Relaxed crystal structures

MgCdS2 (P-4m2), relaxed in r2SCAN+rVV10:
{"group": "P-4m2", "cell": {"a": 4.073, "c": 5.718}, "sites": [["Mg", "1a", 0, 0, 0], ["Cd", "1c", 0.5, 0.5, 0.5], ["S", "2g", 0, 0.5, 0.2366]]}
